Relaxed structures from a DFT study of Sn on Ga's site at the extrinsic stacking fault on (0001) in GaN (P63mc)

They can include metastable forms and reference structures, such as a clean host or a free molecule. Learned potentials proposed many of the starting structures, and made any amorphous part.

A guest at one site (Ga131N132Sn, charge +1), relaxed in r2SCAN:
264
Lattice="9.551 -5.5143 0 0 11.0286 0 0 0 28.5262" pbc="T T T"
Ga 4.776 -2.757 0.005
Ga 7.96 -2.757 0.005
Ga 0 0 0.004
Ga 3.184 -0.001 0.005
Ga 6.368 0 0.005
Ga 1.592 2.757 0.005
Ga 4.776 2.757 0.005
Ga 7.959 2.757 0.005
Ga 0 5.514 0.005
Ga 3.184 5.514 0.005
Ga 6.367 5.514 0.005
Ga 1.592 8.271 0.005
N 4.776 -2.758 1.951
N 7.959 -2.757 1.951
N 0 0 1.951
N 3.184 0 1.951
N 6.368 0 1.951
N 1.592 2.757 1.951
N 4.776 2.757 1.951
N 7.959 2.757 1.951
N 0 5.514 1.951
N 3.184 5.514 1.951
N 6.368 5.514 1.951
N 1.592 8.271 1.951
Ga 6.368 -3.677 2.592
Ga 1.592 -0.919 2.592
Ga 4.776 -0.919 2.592
Ga 7.959 -0.919 2.592
Ga 0 1.838 2.592
Ga 3.184 1.838 2.592
Ga 6.368 1.838 2.592
Ga 1.592 4.595 2.592
Ga 4.776 4.595 2.592
Ga 7.959 4.595 2.592
Ga 0 7.352 2.592
Ga 3.184 7.352 2.592
N 6.368 -3.677 4.541
N 1.592 -0.92 4.541
N 4.776 -0.92 4.541
N 7.959 -0.919 4.541
N 0 1.838 4.541
N 3.184 1.838 4.541
N 6.368 1.838 4.541
N 1.592 4.595 4.541
N 4.776 4.595 4.541
N 7.959 4.595 4.541
N 0 7.352 4.541
N 3.184 7.352 4.541
Ga 4.776 -2.758 5.179
Ga 7.96 -2.758 5.179
Ga 0 0 5.178
Ga 3.184 -0.001 5.179
Ga 6.368 0 5.179
Ga 1.592 2.757 5.179
Ga 4.776 2.757 5.179
Ga 7.959 2.757 5.179
Ga 0 5.514 5.179
Ga 3.184 5.514 5.179
Ga 6.368 5.514 5.179
Ga 1.592 8.271 5.179
N 4.776 -2.758 7.131
N 7.96 -2.757 7.131
N 0 -0.001 7.131
N 3.184 -0.001 7.131
N 6.368 -0.001 7.131
N 1.592 2.757 7.131
N 4.776 2.757 7.131
N 7.959 2.757 7.131
N 0 5.514 7.131
N 3.184 5.514 7.131
N 6.367 5.513 7.131
N 1.592 8.271 7.131
Ga 6.368 -3.677 7.764
Ga 1.592 -0.92 7.764
Ga 4.776 -0.92 7.765
Ga 7.959 -0.919 7.765
Ga 0 1.838 7.764
Ga 3.184 1.837 7.764
Ga 6.367 1.837 7.765
Ga 1.592 4.595 7.765
Ga 4.775 4.595 7.765
Ga 7.959 4.595 7.764
Ga 0 7.352 7.764
Ga 3.184 7.352 7.765
N 6.369 -3.677 9.719
N 1.592 -0.92 9.72
N 4.776 -0.92 9.721
N 7.959 -0.919 9.721
N 0 1.838 9.72
N 3.183 1.837 9.719
N 6.367 1.837 9.721
N 1.592 4.595 9.721
N 4.775 4.594 9.721
N 7.959 4.595 9.72
N 0 7.353 9.719
N 3.185 7.351 9.721
Ga 4.778 -2.759 10.348
Ga 7.959 -2.757 10.348
Ga 0 -0.001 10.347
Ga 3.184 -0.001 10.348
Ga 1.592 2.757 10.348
Ga 4.774 2.755 10.348
Ga 7.959 2.756 10.348
Ga 0 5.516 10.348
Ga 6.367 5.513 10.348
Ga 1.592 8.271 10.348
Ga 6.368 -0.001 10.352
Ga 3.184 5.514 10.352
N 4.781 -2.761 12.308
N 7.961 -2.757 12.31
N 0 -0.001 12.31
N 3.184 -0.002 12.309
N 6.368 -0.001 12.313
N 1.591 2.758 12.309
N 4.77 2.753 12.308
N 7.958 2.757 12.309
N 0 5.52 12.308
N 3.184 5.514 12.313
N 6.367 5.512 12.309
N 1.594 8.272 12.31
Ga 7.958 -4.595 12.933
Ga 3.191 -1.843 12.932
Ga 6.37 -1.839 12.943
Ga 1.594 0.919 12.933
Ga 4.774 0.917 12.943
Ga 7.959 0.92 12.943
Ga 0 3.684 12.932
Ga 3.182 3.675 12.943
Ga 6.36 3.671 12.932
Ga 1.593 6.435 12.943
Ga 4.777 6.431 12.943
Ga 0 9.188 12.933
N 7.961 -4.596 14.904
N 3.199 -1.847 14.893
N 6.373 -1.841 14.906
N 1.591 0.918 14.904
N 4.771 0.915 14.906
N 7.959 0.924 14.906
N 0 3.693 14.893
N 3.179 3.674 14.906
N 6.353 3.667 14.893
N 1.593 6.439 14.906
N 4.78 6.429 14.906
N 0 9.191 14.905
Ga 6.367 -3.676 15.541
Ga 1.613 -0.932 15.489
Ga 4.783 -0.922 15.537
Ga 7.958 -0.912 15.537
Ga 3.185 1.838 15.541
Ga 6.362 1.832 15.537
Ga 0 1.862 15.488
Ga 1.594 4.603 15.537
Ga 4.768 4.592 15.537
Ga 7.939 4.583 15.489
Ga 3.19 7.347 15.537
Ga 0 7.351 15.541
N 6.373 -3.68 17.504
N 1.672 -0.965 17.467
N 4.791 -0.928 17.497
N 7.959 -0.902 17.497
N 3.178 1.834 17.504
N 6.353 1.829 17.497
N 0 1.929 17.467
N 7.88 4.549 17.467
N 1.592 4.612 17.497
N 4.761 4.586 17.497
N 3.199 7.343 17.497
N 0 7.358 17.504
Sn 0 0 18.144
Ga 4.779 -2.759 18.152
Ga 7.929 -2.715 18.155
Ga 3.236 0.004 18.155
Ga 6.368 0 18.15
Ga 7.937 2.709 18.155
Ga 1.622 2.8 18.155
Ga 4.773 2.755 18.152
Ga 0 5.517 18.152
Ga 3.184 5.514 18.15
Ga 6.315 5.519 18.155
Ga 1.614 8.223 18.155
N 4.778 -2.759 20.1
N 7.961 -2.757 20.1
N 3.184 -0.002 20.1
N 6.368 0 20.099
N 1.591 2.757 20.1
N 4.774 2.756 20.1
N 7.958 2.757 20.1
N 0 5.516 20.1
N 3.184 5.514 20.099
N 6.368 5.513 20.1
N 1.593 8.272 20.1
N 0 0 20.193
Ga 6.366 -3.676 20.756
Ga 1.627 -0.94 20.789
Ga 4.783 -0.922 20.755
Ga 7.959 -0.912 20.755
Ga 3.185 1.838 20.756
Ga 6.362 1.833 20.755
Ga 0 1.878 20.789
Ga 1.593 4.602 20.755
Ga 4.769 4.592 20.755
Ga 7.925 4.575 20.789
Ga 3.19 7.348 20.755
Ga 0 7.35 20.756
N 6.369 -3.677 22.698
N 1.597 -0.922 22.715
N 4.776 -0.919 22.697
N 7.96 -0.919 22.697
N 0 1.843 22.715
N 3.183 1.837 22.698
N 6.368 1.838 22.697
N 1.592 4.595 22.697
N 4.776 4.595 22.697
N 7.955 4.592 22.715
N 0 7.353 22.698
N 3.184 7.352 22.697
Ga 4.775 -2.757 23.349
Ga 6.368 0 23.349
Ga 4.776 2.757 23.349
Ga 0 5.513 23.349
Ga 3.184 5.514 23.349
Ga 7.954 -2.753 23.357
Ga 0 0 23.356
Ga 3.19 0.002 23.357
Ga 1.598 2.761 23.357
Ga 7.959 2.75 23.357
Ga 6.362 5.517 23.357
Ga 1.593 8.264 23.357
N 4.776 -2.757 25.292
N 7.958 -2.757 25.296
N 0 0 25.295
N 3.185 0 25.296
N 6.368 0 25.292
N 1.593 2.757 25.296
N 4.776 2.757 25.292
N 7.96 2.755 25.296
N 0 5.514 25.292
N 3.184 5.514 25.292
N 6.366 5.515 25.296
N 1.592 8.27 25.296
Ga 6.366 -3.676 25.944
Ga 1.593 -0.92 25.943
Ga 4.777 -0.92 25.942
Ga 7.96 -0.918 25.942
Ga 0 1.839 25.943
Ga 3.185 1.838 25.944
Ga 6.367 1.837 25.942
Ga 1.592 4.596 25.942
Ga 4.775 4.594 25.942
Ga 7.959 4.594 25.943
Ga 0 7.351 25.944
Ga 3.185 7.351 25.942
N 6.367 -3.676 27.887
N 1.592 -0.92 27.886
N 4.776 -0.92 27.886
N 7.96 -0.919 27.886
N 0 1.838 27.886
N 3.184 1.838 27.887
N 6.367 1.838 27.886
N 1.592 4.595 27.886
N 4.776 4.595 27.886
N 7.959 4.595 27.886
N 0 7.352 27.887
N 3.185 7.352 27.886

A guest at one site (Ga131N132Sn, charge +1), relaxed in r2SCAN:
264
Lattice="9.551 -5.5143 0 0 11.0286 0 0 0 28.5262" pbc="T T T"
Ga 7.952 -2.754 0.006
Ga 3.184 -0.04 0.038
Ga 6.369 -0.001 0.007
Ga 9.545 0.004 0.005
Ga 1.558 2.776 0.038
Ga 4.81 2.776 0.038
Ga 7.966 2.76 0.006
Ga 3.184 5.516 0.007
Ga 6.373 5.518 0.005
Ga 9.549 5.513 0.007
Ga 1.591 8.264 0.005
Ga 4.776 8.264 0.005
N 4.775 -2.758 1.948
N 7.959 -2.758 1.948
N 0.001 0 1.949
N 6.366 0 1.949
N 7.959 2.757 1.948
N 0 5.514 1.948
N 3.184 5.513 1.949
N 6.367 5.514 1.948
N 1.592 8.271 1.948
N 3.183 -0.005 1.964
N 1.588 2.759 1.964
N 4.779 2.759 1.964
Ga 6.367 -3.677 2.6
Ga 9.545 -3.679 2.607
Ga 4.781 -0.924 2.607
Ga 7.96 -0.92 2.6
Ga 3.184 1.838 2.606
Ga 6.373 1.835 2.607
Ga 1.591 4.601 2.607
Ga 4.776 4.601 2.607
Ga 7.959 4.595 2.6
Ga 0 7.352 2.6
Ga 3.184 7.352 2.6
Ga 1.587 10.105 2.607
N 6.367 -3.677 4.543
N 9.55 -3.677 4.547
N 4.777 -0.92 4.547
N 7.959 -0.92 4.543
N 3.184 1.838 4.546
N 6.368 1.837 4.547
N 1.592 4.596 4.547
N 4.775 4.596 4.547
N 7.959 4.595 4.543
N 0 7.352 4.543
N 3.184 7.352 4.543
N 1.591 10.108 4.547
Ga 7.958 -2.757 5.193
Ga 3.184 -0.001 5.193
Ga 6.368 -0.001 5.195
Ga 9.55 0 5.193
Ga 1.591 2.757 5.193
Ga 4.776 2.757 5.193
Ga 7.96 2.757 5.193
Ga 3.184 5.515 5.195
Ga 6.368 5.515 5.193
Ga 9.55 5.513 5.195
Ga 1.592 8.27 5.193
Ga 4.776 8.27 5.193
N 4.776 -2.758 7.137
N 7.959 -2.757 7.137
N 0 0 7.138
N 3.184 0 7.137
N 6.368 0 7.138
N 1.592 2.757 7.137
N 4.776 2.757 7.137
N 7.96 2.757 7.137
N 0 5.514 7.137
N 3.184 5.514 7.138
N 6.368 5.514 7.137
N 1.592 8.271 7.137
Ga 6.368 -3.676 7.782
Ga 1.592 -0.92 7.782
Ga 4.776 -0.92 7.782
Ga 7.959 -0.919 7.782
Ga 0 1.838 7.782
Ga 3.184 1.838 7.782
Ga 6.368 1.838 7.782
Ga 1.592 4.595 7.782
Ga 4.776 4.595 7.782
Ga 7.959 4.595 7.782
Ga 0 7.352 7.782
Ga 3.184 7.352 7.782
N 6.368 -3.676 9.729
N 1.592 -0.919 9.729
N 4.776 -0.919 9.729
N 7.96 -0.919 9.729
N 0 1.838 9.729
N 3.184 1.838 9.729
N 6.368 1.838 9.729
N 1.592 4.595 9.729
N 4.776 4.595 9.729
N 7.96 4.595 9.729
N 0 7.352 9.729
N 3.184 7.352 9.729
Ga 4.776 -2.757 10.368
Ga 7.96 -2.757 10.368
Ga 0.001 0 10.368
Ga 3.184 0 10.368
Ga 6.368 0 10.368
Ga 1.592 2.757 10.368
Ga 4.776 2.757 10.368
Ga 7.96 2.757 10.368
Ga 0 5.514 10.368
Ga 3.184 5.514 10.368
Ga 6.368 5.514 10.368
Ga 1.592 8.271 10.368
N 4.776 -2.757 12.32
N 7.96 -2.757 12.32
N 0.001 0 12.32
N 3.184 0 12.32
N 6.368 0 12.32
N 1.593 2.757 12.32
N 4.776 2.757 12.32
N 7.96 2.757 12.32
N 0 5.514 12.32
N 3.184 5.514 12.32
N 6.368 5.514 12.32
N 1.593 8.271 12.32
Ga 7.96 -4.595 12.958
Ga 3.184 -1.838 12.958
Ga 6.368 -1.838 12.958
Ga 1.593 0.919 12.959
Ga 4.776 0.919 12.959
Ga 7.96 0.919 12.958
Ga 0.001 3.676 12.958
Ga 3.184 3.676 12.959
Ga 6.368 3.676 12.958
Ga 1.592 6.433 12.958
Ga 4.776 6.433 12.958
Ga 0.001 9.191 12.958
N 7.961 -4.595 14.913
N 3.184 -1.838 14.913
N 6.367 -1.838 14.913
N 1.593 0.919 14.914
N 4.776 0.919 14.914
N 7.959 0.92 14.913
N 0.001 3.676 14.913
N 3.184 3.676 14.914
N 6.368 3.676 14.913
N 1.593 6.433 14.913
N 4.776 6.433 14.913
N 0.001 9.191 14.913
Ga 6.368 -3.676 15.547
Ga 1.593 -0.919 15.549
Ga 4.776 -0.919 15.549
Ga 7.96 -0.919 15.547
Ga 0.001 1.839 15.549
Ga 6.368 1.839 15.549
Ga 1.592 4.595 15.549
Ga 4.777 4.595 15.549
Ga 7.96 4.596 15.547
Ga 0.001 7.353 15.547
Ga 3.184 7.352 15.547
Ga 3.184 1.838 15.551
N 6.368 -3.676 17.504
N 1.594 -0.919 17.507
N 4.775 -0.919 17.507
N 7.96 -0.919 17.504
N 0.001 1.839 17.507
N 3.185 1.838 17.51
N 6.368 1.839 17.507
N 1.592 4.595 17.507
N 4.777 4.595 17.507
N 7.96 4.596 17.504
N 0.001 7.353 17.504
N 3.185 7.352 17.504
Ga 4.776 -2.758 18.138
Ga 7.959 -2.756 18.138
Ga 0 0 18.137
Ga 3.184 0 18.143
Ga 6.369 0 18.137
Ga 1.593 2.757 18.143
Ga 4.776 2.757 18.143
Ga 7.961 2.758 18.138
Ga -0.001 5.515 18.138
Ga 3.184 5.515 18.137
Ga 6.369 5.515 18.138
Ga 1.593 8.27 18.138
N 7.958 -2.756 20.095
N 3.184 0 20.106
N 6.37 -0.001 20.094
N 9.55 0.001 20.095
N 1.593 2.757 20.105
N 4.776 2.757 20.106
N 7.962 2.759 20.095
N 3.184 5.517 20.094
N 6.37 5.515 20.095
N 9.55 5.513 20.094
N 1.593 8.269 20.095
N 4.776 8.269 20.095
Ga 6.368 -3.676 20.725
Ga 9.545 -3.679 20.72
Ga 4.782 -0.923 20.72
Ga 7.961 -0.919 20.727
Ga 3.184 1.838 20.729
Ga 6.375 1.835 20.72
Ga 1.592 4.603 20.72
Ga 4.777 4.603 20.72
Ga 7.959 4.595 20.727
Ga 0.001 7.353 20.725
Ga 3.184 7.353 20.727
Ga 1.587 10.105 20.72
N 6.368 -3.676 22.683
N 9.541 -3.68 22.681
N 4.784 -0.926 22.681
N 7.959 -0.919 22.687
N 3.184 1.838 22.714
N 6.378 1.835 22.681
N 1.59 4.606 22.681
N 4.778 4.606 22.681
N 7.96 4.596 22.687
N 0 7.352 22.683
N 3.184 7.352 22.687
N 1.584 10.102 22.681
Ga 7.952 -2.755 23.318
Ga 3.184 -0.029 23.273
Ga 6.37 -0.001 23.32
Ga 9.545 0.005 23.318
Ga 1.567 2.772 23.273
Ga 4.801 2.772 23.273
Ga 7.967 2.76 23.318
Ga 3.184 5.516 23.32
Ga 6.374 5.52 23.318
Ga 9.55 5.513 23.32
Ga 1.591 8.263 23.318
Ga 4.777 8.263 23.318
N 3.184 -0.094 25.249
N 1.511 2.804 25.249
N 4.857 2.804 25.249
N 7.944 -2.75 25.276
N 0.006 0.003 25.281
N 6.362 0.003 25.281
N 9.536 0.009 25.276
N 7.975 2.765 25.276
N 3.184 5.507 25.281
N 6.382 5.524 25.276
N 1.591 8.254 25.276
N 4.777 8.254 25.276
Ga 6.368 -3.677 25.927
Ga 9.498 -3.681 25.932
Ga 4.806 -0.963 25.932
Ga 7.957 -0.918 25.927
Sn 3.184 1.838 25.914
Ga 6.42 1.833 25.932
Ga 1.57 4.643 25.932
Ga 4.798 4.643 25.932
Ga 7.962 4.596 25.927
Ga 3.184 7.349 25.927
Ga 0 7.352 25.927
Ga 1.561 10.066 25.932
N 6.367 -3.677 27.876
N 1.592 -0.92 27.877
N 4.775 -0.92 27.877
N 7.957 -0.919 27.876
N -0.001 1.839 27.877
N 6.368 1.839 27.877
N 1.591 4.595 27.877
N 4.777 4.595 27.877
N 7.961 4.596 27.876
N 0 7.352 27.876
N 3.184 7.35 27.876
N 3.184 1.838 27.965

A guest at one site (Ga131N132Sn, charge +1), relaxed in r2SCAN:
264
Lattice="9.551 -5.5143 0 0 11.0286 0 0 0 28.5262" pbc="T T T"
Ga 7.929 -2.714 -0.002
Ga 3.237 0.005 -0.002
Ga 7.938 2.709 -0.002
Ga 1.623 2.8 -0.002
Ga 6.315 5.519 -0.002
Ga 1.614 8.223 -0.002
N 4.778 -2.758 1.942
N 7.96 -2.756 1.943
N 3.185 -0.001 1.943
N 6.368 0 1.942
N 1.592 2.758 1.943
N 4.774 2.756 1.942
N 7.959 2.757 1.943
N 0.001 5.516 1.942
N 3.184 5.514 1.942
N 6.367 5.513 1.943
N 1.594 8.271 1.943
N 0.001 0 2.031
Ga 6.366 -3.675 2.599
Ga 1.627 -0.939 2.631
Ga 4.783 -0.922 2.598
Ga 7.959 -0.912 2.598
Ga 3.186 1.839 2.599
Ga 6.362 1.834 2.598
Ga 0.001 1.877 2.631
Ga 1.593 4.602 2.598
Ga 4.769 4.592 2.598
Ga 7.926 4.575 2.631
Ga 3.19 7.348 2.598
Ga 0.001 7.35 2.599
N 6.369 -3.677 4.541
N 4.776 -0.919 4.54
N 7.96 -0.919 4.54
N 3.184 1.838 4.541
N 6.368 1.838 4.54
N 1.593 4.595 4.54
N 4.776 4.595 4.54
N 0.001 7.353 4.541
N 3.185 7.352 4.54
N 1.597 -0.922 4.557
N 0.001 1.843 4.557
N 7.956 4.593 4.557
Ga 4.776 -2.757 5.193
Ga 7.955 -2.753 5.2
Ga 0.001 0 5.199
Ga 3.19 0.002 5.2
Ga 6.368 0 5.193
Ga 1.598 2.761 5.2
Ga 4.777 2.757 5.193
Ga 7.959 2.751 5.2
Ga 0.001 5.514 5.193
Ga 3.184 5.514 5.193
Ga 6.362 5.517 5.2
Ga 1.593 8.265 5.2
N 4.776 -2.757 7.135
N 7.959 -2.757 7.14
N 0.001 0 7.138
N 3.186 0.001 7.14
N 6.368 0 7.135
N 1.594 2.758 7.14
N 4.776 2.757 7.135
N 7.96 2.756 7.14
N 0.001 5.514 7.135
N 3.184 5.514 7.135
N 6.367 5.515 7.14
N 1.593 8.27 7.14
Ga 6.367 -3.676 7.787
Ga 1.593 -0.92 7.786
Ga 4.777 -0.92 7.786
Ga 7.96 -0.918 7.786
Ga 0.001 1.839 7.786
Ga 3.186 1.839 7.787
Ga 6.367 1.837 7.786
Ga 1.593 4.596 7.786
Ga 4.775 4.595 7.786
Ga 7.959 4.595 7.786
Ga 0.001 7.351 7.787
Ga 3.185 7.352 7.786
N 6.368 -3.676 9.731
N 1.593 -0.919 9.73
N 4.777 -0.919 9.73
N 7.96 -0.919 9.73
N 0.001 1.838 9.73
N 3.185 1.838 9.731
N 6.368 1.838 9.73
N 1.593 4.596 9.73
N 4.776 4.595 9.73
N 7.96 4.595 9.73
N 0.001 7.352 9.731
N 3.185 7.352 9.73
Ga 4.776 -2.757 10.374
Ga 7.96 -2.757 10.373
Ga 0.001 0 10.373
Ga 3.185 0 10.373
Ga 6.368 0 10.373
Ga 1.593 2.757 10.373
Ga 4.776 2.757 10.374
Ga 7.96 2.757 10.373
Ga 0.001 5.514 10.374
Ga 3.184 5.514 10.373
Ga 6.368 5.514 10.373
Ga 1.593 8.271 10.373
N 4.776 -2.757 12.322
N 7.96 -2.757 12.322
N 0.001 0 12.322
N 3.184 0 12.322
N 6.368 0 12.322
N 1.593 2.757 12.322
N 4.776 2.757 12.322
N 7.96 2.757 12.322
N 0.001 5.514 12.322
N 3.184 5.514 12.322
N 6.368 5.514 12.322
N 1.593 8.271 12.322
Ga 7.96 -4.595 12.964
Ga 3.184 -1.838 12.964
Ga 6.368 -1.838 12.964
Ga 1.593 0.919 12.964
Ga 4.776 0.919 12.964
Ga 7.96 0.919 12.964
Ga 0.001 3.676 12.964
Ga 3.184 3.676 12.964
Ga 6.368 3.676 12.964
Ga 1.592 6.433 12.964
Ga 4.776 6.433 12.964
Ga 0.001 9.19 12.964
N 7.96 -4.595 14.916
N 3.184 -1.838 14.916
N 6.368 -1.838 14.916
N 1.592 0.919 14.916
N 4.776 0.919 14.916
N 7.96 0.919 14.916
N 0.001 3.676 14.916
N 3.185 3.676 14.916
N 6.368 3.676 14.916
N 1.592 6.433 14.916
N 4.776 6.434 14.916
N 0.001 9.191 14.916
Ga 6.368 -3.676 15.554
Ga 1.592 -0.919 15.555
Ga 4.776 -0.919 15.554
Ga 7.96 -0.919 15.554
Ga 0.001 1.838 15.555
Ga 3.184 1.838 15.554
Ga 6.368 1.838 15.554
Ga 1.593 4.595 15.554
Ga 4.776 4.595 15.554
Ga 7.96 4.595 15.555
Ga 0.001 7.353 15.554
Ga 3.184 7.352 15.554
N 6.368 -3.676 17.509
N 1.592 -0.919 17.51
N 4.776 -0.919 17.508
N 7.96 -0.92 17.508
N 0.001 1.837 17.51
N 3.184 1.838 17.509
N 6.368 1.838 17.508
N 1.593 4.595 17.508
N 4.777 4.595 17.508
N 7.96 4.596 17.51
N 0.001 7.353 17.509
N 3.184 7.353 17.508
Ga 4.776 -2.757 18.144
Ga 7.96 -2.757 18.146
Ga 0.001 0 18.147
Ga 3.184 0 18.146
Ga 6.368 0 18.144
Ga 1.592 2.757 18.146
Ga 4.776 2.757 18.144
Ga 7.96 2.758 18.146
Ga 0.001 5.514 18.144
Ga 3.184 5.514 18.144
Ga 6.368 5.514 18.146
Ga 1.593 8.272 18.146
N 4.776 -2.757 20.098
N 7.961 -2.757 20.102
N 0.001 0 20.105
N 3.184 -0.001 20.102
N 6.368 0 20.099
N 1.592 2.757 20.102
N 4.776 2.757 20.098
N 7.96 2.758 20.102
N 0.001 5.514 20.098
N 3.184 5.514 20.099
N 6.369 5.514 20.102
N 1.593 8.272 20.102
Ga 6.367 -3.676 20.729
Ga 1.592 -0.919 20.734
Ga 4.777 -0.92 20.73
Ga 7.96 -0.918 20.73
Ga 0.001 1.838 20.734
Ga 3.185 1.839 20.729
Ga 6.367 1.838 20.73
Ga 1.592 4.596 20.73
Ga 4.775 4.594 20.73
Ga 7.96 4.595 20.734
Ga 0.001 7.351 20.729
Ga 3.186 7.352 20.73
N 6.366 -3.675 22.686
N 1.592 -0.919 22.698
N 4.778 -0.92 22.687
N 7.96 -0.917 22.687
N 0.001 1.838 22.698
N 3.186 1.839 22.686
N 6.366 1.837 22.687
N 1.592 4.597 22.687
N 4.774 4.594 22.687
N 7.96 4.595 22.698
N 0.001 7.35 22.686
N 3.186 7.351 22.687
Ga 4.775 -2.757 23.319
Ga 7.954 -2.753 23.312
Ga 0.001 0 23.321
Ga 3.191 0.003 23.312
Ga 6.368 0 23.317
Ga 7.959 2.75 23.312
Ga 1.598 2.761 23.312
Ga 4.777 2.757 23.319
Ga 0.001 5.513 23.319
Ga 3.184 5.514 23.317
Ga 6.361 5.517 23.312
Ga 1.593 8.264 23.312
N 4.777 -2.758 25.279
N 7.952 -2.75 25.273
N 0.001 0 25.307
N 3.195 0.003 25.273
N 6.368 0 25.275
N 7.958 2.746 25.273
N 1.601 2.764 25.273
N 4.775 2.757 25.279
N 0.001 5.515 25.279
N 3.184 5.514 25.275
N 6.357 5.518 25.273
N 1.595 8.261 25.273
Ga 6.366 -3.675 25.912
Ga 1.618 -0.934 25.865
Ga 4.784 -0.922 25.911
Ga 7.958 -0.911 25.911
Ga 3.186 1.839 25.912
Ga 6.362 1.833 25.911
Ga 0.001 1.867 25.865
Ga 1.594 4.603 25.911
Ga 4.769 4.593 25.911
Ga 7.934 4.58 25.865
Ga 3.19 7.347 25.911
Ga 0.001 7.35 25.912
N 1.673 -0.966 27.841
N 0.001 1.932 27.841
N 7.879 4.548 27.841
N 6.374 -3.68 27.873
N 4.792 -0.927 27.868
N 7.959 -0.902 27.868
N 3.178 1.835 27.873
N 6.353 1.828 27.868
N 1.593 4.613 27.868
N 4.76 4.587 27.868
N 3.199 7.343 27.868
N 0.001 7.359 27.873
Ga 4.779 -2.759 28.519
Sn 0.001 0 28.506
Ga 6.368 0 28.519
Ga 4.774 2.756 28.519
Ga 0.001 5.517 28.519
Ga 3.184 5.514 28.519
